Relaxed crystal structures

NaClO4 (F-43m), relaxed in r2SCAN:
{"group": "F-43m", "cell": {"a": 7.293}, "sites": [["Na", "4b", 0.5, 0.5, 0.5], ["Cl", "4a", 0, 0, 0], ["O", "16e", 0.1148, 0.1148, 0.1148]]}

NaClO4 (F-43m), relaxed in r2SCAN:
{"group": "F-43m", "cell": {"a": 8.514}, "sites": [["Na", "4c", 0.25, 0.25, 0.25], ["Cl", "4a", 0, 0, 0], ["O", "16e", 0.0977, 0.0977, 0.0977]]}
